Relaxed structures from a DFT study of these cases:
- a 2-atom Sb cluster on Mo(110)
- a single Sb adatom on Mo(110)
- a 3-atom Sb cluster on Mo(110)
- a 4-atom Sb cluster on Mo(110)
- a 5-atom Sb cluster on Mo(110)
- a 6-atom Sb cluster on Mo(110)

They can include metastable forms and reference structures, such as a clean host or a free molecule. Learned potentials proposed many of the starting structures, and made any amorphous part.

A slab (Mo96Sb3), relaxed in r2SCAN+rVV10 with the first 48 atoms held:
99
Lattice="10.8887 -7.6995 0 7.2591 10.266 0 0 0 25.2" pbc="T T F"
Mo 7.259 -5.133 2
Mo 9.981 -5.133 2
Mo 3.63 -2.566 2
Mo 6.352 -2.566 2
Mo 9.074 -2.566 2
Mo 11.796 -2.566 2
Mo 0 0 2
Mo 2.722 0 2
Mo 5.444 0 2
Mo 8.166 0 2
Mo 10.889 0 2
Mo 13.611 0 2
Mo 1.815 2.566 2
Mo 4.537 2.566 2
Mo 7.259 2.566 2
Mo 9.981 2.566 2
Mo 12.704 2.566 2
Mo 15.426 2.566 2
Mo 3.63 5.133 2
Mo 6.352 5.133 2
Mo 9.074 5.133 2
Mo 11.796 5.133 2
Mo 5.444 7.7 2
Mo 8.166 7.7 2
Mo 9.074 -6.416 4.223
Mo 5.444 -3.85 4.223
Mo 8.166 -3.85 4.223
Mo 10.889 -3.85 4.223
Mo 1.815 -1.283 4.223
Mo 4.537 -1.283 4.223
Mo 7.259 -1.283 4.223
Mo 9.981 -1.283 4.223
Mo 12.704 -1.283 4.223
Mo 0.907 1.283 4.223
Mo 3.63 1.283 4.223
Mo 6.352 1.283 4.223
Mo 9.074 1.283 4.223
Mo 11.796 1.283 4.223
Mo 14.518 1.283 4.223
Mo 2.722 3.85 4.223
Mo 5.444 3.85 4.223
Mo 8.166 3.85 4.223
Mo 10.889 3.85 4.223
Mo 13.611 3.85 4.223
Mo 4.537 6.416 4.223
Mo 7.259 6.416 4.223
Mo 9.981 6.416 4.223
Mo 6.352 8.983 4.223
Mo 9.976 -5.151 6.438
Mo 7.259 -5.13 6.45
Mo 3.632 -2.566 6.45
Mo 6.355 -2.562 6.445
Mo 2.707 -0.011 6.438
Mo 13.622 0.019 6.42
Mo 9.977 2.56 6.445
Mo 6.366 5.15 6.42
Mo 11.797 5.134 6.446
Mo 7.241 10.24 6.419
Mo 9.081 -2.572 6.469
Mo 11.801 -2.576 6.467
Mo 5.437 0.005 6.469
Mo 8.166 -0.001 6.459
Mo 10.89 -0.001 6.462
Mo 1.823 2.578 6.468
Mo 4.526 2.569 6.467
Mo 7.258 2.567 6.462
Mo 12.701 2.569 6.452
Mo 15.417 2.57 6.453
Mo 3.639 5.147 6.453
Mo 9.078 5.131 6.452
Mo 5.445 7.701 6.454
Mo 8.173 7.693 6.453
Mo 9.053 -6.4 8.576
Mo 8.16 -3.851 8.591
Mo 5.445 -3.849 8.575
Mo 1.837 -1.298 8.577
Mo 4.537 -1.29 8.591
Mo 7.26 -1.281 8.593
Mo 9.962 -1.283 8.648
Mo 12.757 -1.239 8.591
Mo 0.871 1.232 8.581
Mo 6.358 1.266 8.648
Mo 9.067 1.274 8.595
Mo 11.781 1.295 8.586
Mo 14.505 1.287 8.568
Mo 8.182 3.839 8.586
Mo 10.883 3.842 8.578
Mo 5.467 3.915 8.591
Mo 13.603 3.855 8.59
Mo 4.548 6.432 8.576
Mo 7.267 6.405 8.568
Mo 9.989 6.41 8.59
Mo 6.357 8.99 8.565
Mo 10.847 -3.905 8.654
Mo 3.591 1.226 8.653
Mo 2.756 3.898 8.721
Sb 11.719 -2.357 10.822
Sb 4.76 2.563 10.822
Sb 1.659 2.346 10.903

A slab (Mo96Sb3), relaxed in r2SCAN+rVV10 with the first 48 atoms held:
99
Lattice="10.8887 -7.6995 0 7.2591 10.266 0 0 0 25.2" pbc="T T F"
Mo 7.259 -5.133 2
Mo 9.981 -5.133 2
Mo 3.63 -2.566 2
Mo 6.352 -2.566 2
Mo 9.074 -2.566 2
Mo 11.796 -2.566 2
Mo 0 0 2
Mo 2.722 0 2
Mo 5.444 0 2
Mo 8.166 0 2
Mo 10.889 0 2
Mo 13.611 0 2
Mo 1.815 2.566 2
Mo 4.537 2.566 2
Mo 7.259 2.566 2
Mo 9.981 2.566 2
Mo 12.704 2.566 2
Mo 15.426 2.566 2
Mo 3.63 5.133 2
Mo 6.352 5.133 2
Mo 9.074 5.133 2
Mo 11.796 5.133 2
Mo 5.444 7.7 2
Mo 8.166 7.7 2
Mo 9.074 -6.416 4.223
Mo 5.444 -3.85 4.223
Mo 8.166 -3.85 4.223
Mo 10.889 -3.85 4.223
Mo 1.815 -1.283 4.223
Mo 4.537 -1.283 4.223
Mo 7.259 -1.283 4.223
Mo 9.981 -1.283 4.223
Mo 12.704 -1.283 4.223
Mo 0.907 1.283 4.223
Mo 3.63 1.283 4.223
Mo 6.352 1.283 4.223
Mo 9.074 1.283 4.223
Mo 11.796 1.283 4.223
Mo 14.518 1.283 4.223
Mo 2.722 3.85 4.223
Mo 5.444 3.85 4.223
Mo 8.166 3.85 4.223
Mo 10.889 3.85 4.223
Mo 13.611 3.85 4.223
Mo 4.537 6.416 4.223
Mo 7.259 6.416 4.223
Mo 9.981 6.416 4.223
Mo 6.352 8.983 4.223
Mo 7.273 -5.113 6.434
Mo 9.06 -2.586 6.434
Mo 2.722 0 6.448
Mo 5.443 0.005 6.446
Mo 10.877 -0.017 6.428
Mo 1.819 2.566 6.445
Mo 12.716 2.583 6.428
Mo 10.884 7.699 6.445
Mo 7.261 10.261 6.445
Mo 9.987 -5.137 6.457
Mo 6.346 -2.562 6.457
Mo 11.799 -2.57 6.458
Mo 14.511 -2.558 6.455
Mo 8.163 0.002 6.458
Mo 13.604 0.005 6.473
Mo 16.322 0.003 6.455
Mo 4.54 2.571 6.452
Mo 7.27 2.563 6.455
Mo 9.988 2.562 6.472
Mo 15.43 2.565 6.458
Mo 6.351 5.133 6.462
Mo 9.081 5.124 6.455
Mo 11.793 5.136 6.458
Mo 8.164 7.696 6.452
Mo 9.098 -6.428 8.585
Mo 10.908 -3.869 8.585
Mo 5.425 -3.831 8.585
Mo 8.166 -3.85 8.552
Mo 4.527 -1.276 8.582
Mo 7.235 -1.272 8.585
Mo 9.945 -1.335 8.577
Mo 15.396 -1.263 8.602
Mo 0.917 1.276 8.582
Mo 3.63 1.285 8.579
Mo 6.356 1.29 8.588
Mo 11.797 1.283 8.588
Mo 8.196 3.829 8.602
Mo 2.727 3.856 8.589
Mo 5.447 3.854 8.582
Mo 13.647 3.901 8.577
Mo 7.256 6.412 8.582
Mo 9.976 6.41 8.588
Mo 6.347 8.975 8.589
Mo 9.072 8.982 8.579
Mo 12.712 -1.306 8.656
Mo 9.05 1.284 8.656
Mo 14.543 1.282 8.656
Mo 10.88 3.873 8.656
Sb 10.8 -0.126 10.782
Sb 12.79 2.693 10.782
Sb 11.765 1.305 12.935

A slab (Mo96Sb3), relaxed in RPBE with the first 48 atoms held:
99
Lattice="10.9981 -7.7769 0 7.3321 10.3691 0 0 0 25.4533" pbc="T T F"
Mo 7.332 -5.185 2.02
Mo 10.081 -5.185 2.02
Mo 3.667 -2.592 2.02
Mo 6.416 -2.592 2.02
Mo 9.165 -2.592 2.02
Mo 11.915 -2.592 2.02
Mo 0 0 2.02
Mo 2.749 0 2.02
Mo 5.499 0 2.02
Mo 8.248 0 2.02
Mo 10.998 0 2.02
Mo 13.748 0 2.02
Mo 1.833 2.592 2.02
Mo 4.583 2.592 2.02
Mo 7.332 2.592 2.02
Mo 10.081 2.592 2.02
Mo 12.832 2.592 2.02
Mo 15.581 2.592 2.02
Mo 3.667 5.185 2.02
Mo 6.416 5.185 2.02
Mo 9.165 5.185 2.02
Mo 11.915 5.185 2.02
Mo 5.499 7.777 2.02
Mo 8.248 7.777 2.02
Mo 9.165 -6.481 4.265
Mo 5.499 -3.889 4.265
Mo 8.248 -3.889 4.265
Mo 10.998 -3.889 4.265
Mo 1.833 -1.296 4.265
Mo 4.583 -1.296 4.265
Mo 7.332 -1.296 4.265
Mo 10.081 -1.296 4.265
Mo 12.832 -1.296 4.265
Mo 0.916 1.296 4.265
Mo 3.667 1.296 4.265
Mo 6.416 1.296 4.265
Mo 9.165 1.296 4.265
Mo 11.915 1.296 4.265
Mo 14.664 1.296 4.265
Mo 2.749 3.889 4.265
Mo 5.499 3.889 4.265
Mo 8.248 3.889 4.265
Mo 10.998 3.889 4.265
Mo 13.748 3.889 4.265
Mo 4.583 6.48 4.265
Mo 7.332 6.48 4.265
Mo 10.081 6.48 4.265
Mo 6.416 9.073 4.265
Mo 10.998 0 6.442
Mo 10.982 -7.766 6.528
Mo 7.332 -5.184 6.47
Mo 10.077 -5.178 6.53
Mo 12.818 -5.182 6.524
Mo 3.682 -2.604 6.528
Mo 6.423 -2.595 6.53
Mo 9.172 -2.583 6.49
Mo 11.918 -2.594 6.52
Mo 2.746 -0.005 6.527
Mo 5.506 -0.011 6.524
Mo 8.246 0.002 6.52
Mo 13.751 -0.003 6.52
Mo 16.49 0.011 6.524
Mo 4.579 2.587 6.519
Mo 7.328 2.595 6.514
Mo 10.078 2.594 6.52
Mo 12.824 2.583 6.49
Mo 15.573 2.595 6.53
Mo 3.67 5.182 6.514
Mo 6.419 5.19 6.519
Mo 9.178 5.182 6.524
Mo 11.92 5.178 6.53
Mo 8.252 7.782 6.527
Mo 10.124 -1.236 8.629
Mo 11.872 1.236 8.629
Mo 11.884 -6.457 8.669
Mo 8.251 -3.886 8.658
Mo 11.011 -3.868 8.747
Mo 1.833 -1.296 8.656
Mo 4.615 -1.317 8.669
Mo 7.346 -1.277 8.747
Mo 12.84 -1.303 8.666
Mo 3.667 1.298 8.66
Mo 6.41 1.298 8.662
Mo 9.156 1.302 8.666
Mo 14.65 1.277 8.747
Mo 17.381 1.317 8.669
Mo 2.753 3.884 8.662
Mo 5.499 3.888 8.665
Mo 8.245 3.892 8.662
Mo 10.985 3.868 8.747
Mo 13.746 3.886 8.658
Mo 4.588 6.479 8.662
Mo 7.331 6.479 8.66
Mo 10.112 6.457 8.669
Mo 9.163 -6.479 8.753
Mo 5.501 -3.89 8.753
Sb 7.331 -5.184 10.946
Sb 9.241 -2.485 10.887
Sb 12.755 2.485 10.886

A slab (Mo96Sb3), relaxed in PBEsol with the first 48 atoms held:
99
Lattice="10.8412 -7.6659 0 7.2275 10.2212 0 0 0 25.0901" pbc="T T F"
Mo 7.227 -5.111 1.991
Mo 9.938 -5.111 1.991
Mo 3.614 -2.555 1.991
Mo 6.324 -2.555 1.991
Mo 9.034 -2.555 1.991
Mo 11.745 -2.555 1.991
Mo 0 0 1.991
Mo 2.71 0 1.991
Mo 5.42 0 1.991
Mo 8.13 0 1.991
Mo 10.841 0 1.991
Mo 13.552 0 1.991
Mo 1.807 2.555 1.991
Mo 4.517 2.555 1.991
Mo 7.227 2.555 1.991
Mo 9.937 2.555 1.991
Mo 12.649 2.555 1.991
Mo 15.359 2.555 1.991
Mo 3.614 5.111 1.991
Mo 6.324 5.111 1.991
Mo 9.035 5.111 1.991
Mo 11.745 5.111 1.991
Mo 5.42 7.666 1.991
Mo 8.13 7.666 1.991
Mo 9.034 -6.388 4.205
Mo 5.42 -3.833 4.205
Mo 8.13 -3.833 4.205
Mo 10.841 -3.833 4.205
Mo 1.807 -1.277 4.205
Mo 4.517 -1.277 4.205
Mo 7.227 -1.278 4.205
Mo 9.938 -1.278 4.205
Mo 12.649 -1.277 4.205
Mo 0.903 1.277 4.205
Mo 3.614 1.277 4.205
Mo 6.324 1.277 4.205
Mo 9.034 1.277 4.205
Mo 11.745 1.277 4.205
Mo 14.455 1.277 4.205
Mo 2.71 3.833 4.205
Mo 5.42 3.833 4.205
Mo 8.13 3.833 4.205
Mo 10.841 3.833 4.205
Mo 13.552 3.833 4.205
Mo 4.517 6.388 4.205
Mo 7.227 6.388 4.205
Mo 9.938 6.388 4.205
Mo 6.324 8.944 4.205
Mo 10.828 -7.657 6.43
Mo 7.227 -5.111 6.371
Mo 9.936 -5.107 6.433
Mo 12.637 -5.109 6.427
Mo 3.627 -2.564 6.43
Mo 6.328 -2.556 6.433
Mo 11.749 -2.558 6.426
Mo 9.041 -2.545 6.392
Mo 2.707 -0.004 6.427
Mo 5.426 -0.009 6.427
Mo 8.127 0.004 6.426
Mo 10.841 0 6.354
Mo 13.556 -0.003 6.426
Mo 16.256 0.009 6.427
Mo 12.641 2.545 6.392
Mo 4.514 2.551 6.421
Mo 7.224 2.558 6.417
Mo 9.933 2.558 6.425
Mo 15.355 2.556 6.433
Mo 3.618 5.108 6.417
Mo 6.327 5.115 6.421
Mo 9.045 5.109 6.427
Mo 11.746 5.107 6.433
Mo 8.134 7.67 6.427
Mo 11.718 -6.368 8.549
Mo 8.131 -3.833 8.512
Mo 1.807 -1.278 8.533
Mo 4.546 -1.296 8.549
Mo 12.664 -1.289 8.548
Mo 9.98 -1.218 8.501
Mo 11.702 1.217 8.501
Mo 3.613 1.277 8.538
Mo 6.319 1.28 8.541
Mo 9.018 1.289 8.548
Mo 17.137 1.296 8.548
Mo 2.715 3.829 8.541
Mo 5.421 3.833 8.539
Mo 8.127 3.837 8.541
Mo 13.551 3.833 8.512
Mo 4.522 6.386 8.541
Mo 7.228 6.389 8.538
Mo 9.965 6.368 8.549
Mo 9.035 -6.389 8.63
Mo 5.42 -3.832 8.63
Mo 10.856 -3.815 8.623
Mo 7.24 -1.258 8.623
Mo 14.443 1.258 8.623
Mo 10.827 3.815 8.623
Sb 9.093 -2.471 10.71
Sb 12.587 2.47 10.71
Sb 7.226 -5.109 10.771

A slab (Mo96Sb3), relaxed in RPBE with the first 48 atoms held:
99
Lattice="10.9981 -7.7769 0 7.3321 10.3691 0 0 0 25.4533" pbc="T T F"
Mo 7.332 -5.185 2.02
Mo 10.081 -5.185 2.02
Mo 3.667 -2.592 2.02
Mo 6.416 -2.592 2.02
Mo 9.165 -2.592 2.02
Mo 11.915 -2.592 2.02
Mo 0 0 2.02
Mo 2.749 0 2.02
Mo 5.499 0 2.02
Mo 8.248 0 2.02
Mo 10.998 0 2.02
Mo 13.748 0 2.02
Mo 1.833 2.592 2.02
Mo 4.583 2.592 2.02
Mo 7.332 2.592 2.02
Mo 10.081 2.592 2.02
Mo 12.832 2.592 2.02
Mo 15.581 2.592 2.02
Mo 3.667 5.185 2.02
Mo 6.416 5.185 2.02
Mo 9.165 5.185 2.02
Mo 11.915 5.185 2.02
Mo 5.499 7.777 2.02
Mo 8.248 7.777 2.02
Mo 9.165 -6.481 4.265
Mo 5.499 -3.889 4.265
Mo 8.248 -3.889 4.265
Mo 10.998 -3.889 4.265
Mo 1.833 -1.296 4.265
Mo 4.583 -1.296 4.265
Mo 7.332 -1.296 4.265
Mo 10.081 -1.296 4.265
Mo 12.832 -1.296 4.265
Mo 0.916 1.296 4.265
Mo 3.667 1.296 4.265
Mo 6.416 1.296 4.265
Mo 9.165 1.296 4.265
Mo 11.915 1.296 4.265
Mo 14.664 1.296 4.265
Mo 2.749 3.889 4.265
Mo 5.499 3.889 4.265
Mo 8.248 3.889 4.265
Mo 10.998 3.889 4.265
Mo 13.748 3.889 4.265
Mo 4.583 6.48 4.265
Mo 7.332 6.48 4.265
Mo 10.081 6.48 4.265
Mo 6.416 9.073 4.265
Mo 7.345 -5.166 6.499
Mo 10.089 -5.19 6.521
Mo 6.408 -2.587 6.521
Mo 9.152 -2.611 6.499
Mo 11.917 -2.595 6.523
Mo 14.655 -2.579 6.524
Mo 2.749 0 6.514
Mo 5.498 0.006 6.512
Mo 8.245 0.002 6.524
Mo 10.987 -0.016 6.488
Mo 13.737 0.008 6.542
Mo 16.482 0.005 6.524
Mo 1.839 2.593 6.512
Mo 4.587 2.598 6.518
Mo 7.347 2.588 6.524
Mo 10.093 2.584 6.541
Mo 12.842 2.608 6.488
Mo 15.584 2.591 6.523
Mo 6.415 5.185 6.528
Mo 9.174 5.172 6.524
Mo 11.912 5.187 6.523
Mo 8.244 7.771 6.518
Mo 10.992 7.776 6.512
Mo 7.333 10.363 6.512
Mo 8.248 -3.888 8.633
Mo 9.187 -6.491 8.659
Mo 5.482 -3.871 8.659
Mo 11.015 -3.906 8.658
Mo 1.834 -1.294 8.659
Mo 4.572 -1.289 8.664
Mo 7.31 -1.286 8.659
Mo 10.049 -1.342 8.658
Mo 12.836 -1.316 8.74
Mo 15.548 -1.273 8.679
Mo 0.927 1.289 8.664
Mo 3.664 1.294 8.659
Mo 6.419 1.299 8.668
Mo 9.145 1.294 8.74
Mo 11.915 1.296 8.68
Mo 14.685 1.298 8.739
Mo 17.41 1.293 8.668
Mo 2.751 3.893 8.668
Mo 5.499 3.888 8.658
Mo 8.281 3.865 8.678
Mo 10.993 3.908 8.74
Mo 13.78 3.934 8.658
Mo 7.332 6.481 8.658
Mo 10.08 6.476 8.668
Sb 10.909 -0.126 10.912
Sb 12.92 2.718 10.913
Sb 11.888 1.312 13.11

A slab (Mo96Sb3), relaxed in PBEsol with the first 48 atoms held:
99
Lattice="10.8412 -7.6659 0 7.2275 10.2212 0 0 0 25.0901" pbc="T T F"
Mo 7.227 -5.111 1.991
Mo 9.938 -5.111 1.991
Mo 3.614 -2.555 1.991
Mo 6.324 -2.555 1.991
Mo 9.034 -2.555 1.991
Mo 11.745 -2.555 1.991
Mo 0 0 1.991
Mo 2.71 0 1.991
Mo 5.42 0 1.991
Mo 8.13 0 1.991
Mo 10.841 0 1.991
Mo 13.552 0 1.991
Mo 1.807 2.555 1.991
Mo 4.517 2.555 1.991
Mo 7.227 2.555 1.991
Mo 9.937 2.555 1.991
Mo 12.649 2.555 1.991
Mo 15.359 2.555 1.991
Mo 3.614 5.111 1.991
Mo 6.324 5.111 1.991
Mo 9.035 5.111 1.991
Mo 11.745 5.111 1.991
Mo 5.42 7.666 1.991
Mo 8.13 7.666 1.991
Mo 9.034 -6.388 4.205
Mo 5.42 -3.833 4.205
Mo 8.13 -3.833 4.205
Mo 10.841 -3.833 4.205
Mo 1.807 -1.277 4.205
Mo 4.517 -1.277 4.205
Mo 7.227 -1.278 4.205
Mo 9.938 -1.278 4.205
Mo 12.649 -1.277 4.205
Mo 0.903 1.277 4.205
Mo 3.614 1.277 4.205
Mo 6.324 1.277 4.205
Mo 9.034 1.277 4.205
Mo 11.745 1.277 4.205
Mo 14.455 1.277 4.205
Mo 2.71 3.833 4.205
Mo 5.42 3.833 4.205
Mo 8.13 3.833 4.205
Mo 10.841 3.833 4.205
Mo 13.552 3.833 4.205
Mo 4.517 6.388 4.205
Mo 7.227 6.388 4.205
Mo 9.938 6.388 4.205
Mo 6.324 8.944 4.205
Mo 7.241 -5.092 6.401
Mo 9.945 -5.116 6.426
Mo 6.316 -2.55 6.426
Mo 9.021 -2.574 6.4
Mo 11.748 -2.557 6.427
Mo 14.447 -2.543 6.428
Mo 2.71 0 6.417
Mo 5.42 0.006 6.416
Mo 8.128 0.003 6.428
Mo 10.831 -0.015 6.387
Mo 13.543 0.006 6.443
Mo 16.248 0.003 6.428
Mo 9.947 2.549 6.443
Mo 1.813 2.557 6.415
Mo 4.522 2.562 6.42
Mo 7.242 2.552 6.428
Mo 12.658 2.57 6.387
Mo 15.361 2.553 6.427
Mo 6.324 5.111 6.429
Mo 9.042 5.098 6.428
Mo 11.741 5.112 6.427
Mo 8.126 7.659 6.42
Mo 10.835 7.665 6.416
Mo 7.228 10.215 6.416
Mo 9.058 -6.398 8.538
Mo 10.859 -3.852 8.538
Mo 5.403 -3.813 8.538
Mo 8.131 -3.833 8.512
Mo 1.809 -1.275 8.536
Mo 4.507 -1.27 8.542
Mo 7.203 -1.267 8.538
Mo 9.904 -1.325 8.526
Mo 0.914 1.271 8.541
Mo 3.612 1.275 8.536
Mo 6.326 1.279 8.545
Mo 11.745 1.277 8.535
Mo 17.163 1.277 8.545
Mo 2.71 3.835 8.545
Mo 5.42 3.833 8.535
Mo 13.585 3.881 8.526
Mo 7.228 6.389 8.535
Mo 9.938 6.386 8.545
Mo 12.653 -1.299 8.617
Mo 15.329 -1.256 8.557
Mo 9.013 1.274 8.617
Mo 14.477 1.281 8.617
Mo 8.161 3.812 8.556
Mo 10.837 3.855 8.617
Sb 10.759 -0.114 10.729
Sb 12.728 2.67 10.729
Sb 11.717 1.296 12.893

A slab (Mo96Sb4), relaxed in r2SCAN+rVV10 with the first 48 atoms held:
100
Lattice="10.8887 -7.6995 0 7.2591 10.266 0 0 0 25.2" pbc="T T F"
Mo 7.259 -5.133 2
Mo 9.981 -5.133 2
Mo 3.63 -2.566 2
Mo 6.352 -2.566 2
Mo 9.074 -2.566 2
Mo 11.796 -2.566 2
Mo 0 0 2
Mo 2.722 0 2
Mo 5.444 0 2
Mo 8.166 0 2
Mo 10.889 0 2
Mo 13.611 0 2
Mo 1.815 2.566 2
Mo 4.537 2.566 2
Mo 7.259 2.566 2
Mo 9.981 2.566 2
Mo 12.704 2.566 2
Mo 15.426 2.566 2
Mo 3.63 5.133 2
Mo 6.352 5.133 2
Mo 9.074 5.133 2
Mo 11.796 5.133 2
Mo 5.444 7.7 2
Mo 8.166 7.7 2
Mo 9.074 -6.416 4.223
Mo 5.444 -3.85 4.223
Mo 8.166 -3.85 4.223
Mo 10.889 -3.85 4.223
Mo 1.815 -1.283 4.223
Mo 4.537 -1.283 4.223
Mo 7.259 -1.283 4.223
Mo 9.981 -1.283 4.223
Mo 12.704 -1.283 4.223
Mo 0.907 1.283 4.223
Mo 3.63 1.283 4.223
Mo 6.352 1.283 4.223
Mo 9.074 1.283 4.223
Mo 11.796 1.283 4.223
Mo 14.518 1.283 4.223
Mo 2.722 3.85 4.223
Mo 5.444 3.85 4.223
Mo 8.166 3.85 4.223
Mo 10.889 3.85 4.223
Mo 13.611 3.85 4.223
Mo 4.537 6.416 4.223
Mo 7.259 6.416 4.223
Mo 9.981 6.416 4.223
Mo 6.352 8.983 4.223
Mo 8.17 0.018 6.439
Mo 10.886 -0.003 6.447
Mo 7.274 2.591 6.416
Mo 15.429 2.57 6.447
Mo 11.784 5.116 6.418
Mo 3.642 5.15 6.418
Mo 8.151 7.676 6.417
Mo 7.256 10.247 6.439
Mo 7.255 -5.129 6.454
Mo 9.983 -5.135 6.468
Mo 6.351 -2.555 6.467
Mo 9.072 -2.564 6.468
Mo 11.8 -2.57 6.454
Mo 2.734 0.009 6.472
Mo 5.432 -0.009 6.472
Mo 13.608 0.004 6.45
Mo 16.327 0.005 6.452
Mo 1.815 2.555 6.467
Mo 4.546 2.581 6.452
Mo 9.987 2.562 6.452
Mo 12.706 2.563 6.45
Mo 6.35 5.137 6.452
Mo 9.075 5.129 6.452
Mo 10.88 7.685 6.452
Mo 9.995 -1.289 8.591
Mo 12.686 -1.277 8.584
Mo 15.413 -1.286 8.565
Mo 6.378 1.341 8.585
Mo 9.088 1.273 8.574
Mo 11.8 1.277 8.588
Mo 14.514 1.289 8.588
Mo 17.226 1.293 8.574
Mo 8.166 3.838 8.565
Mo 13.628 3.843 8.584
Mo 2.776 3.897 8.588
Mo 5.443 3.86 8.581
Mo 10.901 3.853 8.565
Mo 16.319 3.855 8.591
Mo 7.26 6.428 8.565
Mo 9.983 6.406 8.581
Mo 12.65 6.369 8.589
Mo 9.047 8.925 8.586
Mo 11.752 -6.466 8.654
Mo 8.191 -3.853 8.651
Mo 10.864 -3.846 8.651
Mo 4.514 -1.323 8.711
Mo 7.303 -1.233 8.654
Mo 3.652 1.323 8.711
Sb 12.618 -4.899 10.827
Sb 6.437 -2.8 10.827
Sb 2.504 -0.191 10.907
Sb 5.663 0.191 10.906

A slab (Mo96Sb4), relaxed in r2SCAN+rVV10 with the first 48 atoms held:
100
Lattice="10.8887 -7.6995 0 7.2591 10.266 0 0 0 25.2" pbc="T T F"
Mo 7.259 -5.133 2
Mo 9.981 -5.133 2
Mo 3.63 -2.566 2
Mo 6.352 -2.566 2
Mo 9.074 -2.566 2
Mo 11.796 -2.566 2
Mo 0 0 2
Mo 2.722 0 2
Mo 5.444 0 2
Mo 8.166 0 2
Mo 10.889 0 2
Mo 13.611 0 2
Mo 1.815 2.566 2
Mo 4.537 2.566 2
Mo 7.259 2.566 2
Mo 9.981 2.566 2
Mo 12.704 2.566 2
Mo 15.426 2.566 2
Mo 3.63 5.133 2
Mo 6.352 5.133 2
Mo 9.074 5.133 2
Mo 11.796 5.133 2
Mo 5.444 7.7 2
Mo 8.166 7.7 2
Mo 9.074 -6.416 4.223
Mo 5.444 -3.85 4.223
Mo 8.166 -3.85 4.223
Mo 10.889 -3.85 4.223
Mo 1.815 -1.283 4.223
Mo 4.537 -1.283 4.223
Mo 7.259 -1.283 4.223
Mo 9.981 -1.283 4.223
Mo 12.704 -1.283 4.223
Mo 0.907 1.283 4.223
Mo 3.63 1.283 4.223
Mo 6.352 1.283 4.223
Mo 9.074 1.283 4.223
Mo 11.796 1.283 4.223
Mo 14.518 1.283 4.223
Mo 2.722 3.85 4.223
Mo 5.444 3.85 4.223
Mo 8.166 3.85 4.223
Mo 10.889 3.85 4.223
Mo 13.611 3.85 4.223
Mo 4.537 6.416 4.223
Mo 7.259 6.416 4.223
Mo 9.981 6.416 4.223
Mo 6.352 8.983 4.223
Mo 7.27 -5.116 6.421
Mo 9.98 -5.135 6.447
Mo 12.703 -5.126 6.449
Mo 11.8 -2.566 6.447
Mo 3.634 -2.543 6.433
Mo 2.738 0.021 6.414
Mo 8.148 -0.028 6.413
Mo 10.875 -0.01 6.432
Mo 7.254 2.543 6.435
Mo 4.538 2.574 6.45
Mo 3.635 5.135 6.447
Mo 7.26 10.263 6.449
Mo 6.348 -2.569 6.451
Mo 9.078 -2.575 6.45
Mo 5.442 0.002 6.454
Mo 13.605 0.006 6.458
Mo 9.991 2.58 6.468
Mo 12.696 2.57 6.465
Mo 15.427 2.566 6.459
Mo 6.36 5.109 6.451
Mo 9.08 5.133 6.493
Mo 11.794 5.154 6.464
Mo 5.445 7.692 6.465
Mo 8.162 7.689 6.465
Mo 11.775 -6.405 8.58
Mo 8.171 -3.863 8.562
Mo 10.891 -3.859 8.588
Mo 5.434 -3.833 8.584
Mo 13.606 -3.842 8.584
Mo 4.547 -1.28 8.577
Mo 7.262 -1.289 8.563
Mo 10.002 -1.298 8.569
Mo 12.708 -1.289 8.584
Mo 15.416 -1.281 8.587
Mo 1.871 -1.219 8.572
Mo 9.037 1.219 8.57
Mo 11.77 1.226 8.64
Mo 3.622 1.291 8.564
Mo 6.338 1.294 8.577
Mo 14.527 1.258 8.647
Mo 17.21 1.288 8.636
Mo 5.441 3.847 8.581
Mo 16.349 3.831 8.591
Mo 13.629 3.912 8.588
Mo 8.129 3.791 8.664
Mo 10.923 3.889 8.731
Mo 7.213 6.361 8.672
Mo 10.025 6.474 8.678
Sb 12.986 2.534 10.831
Sb 8.005 8.047 10.808
Sb 9.969 2.177 10.898
Sb 9.021 5.157 10.907
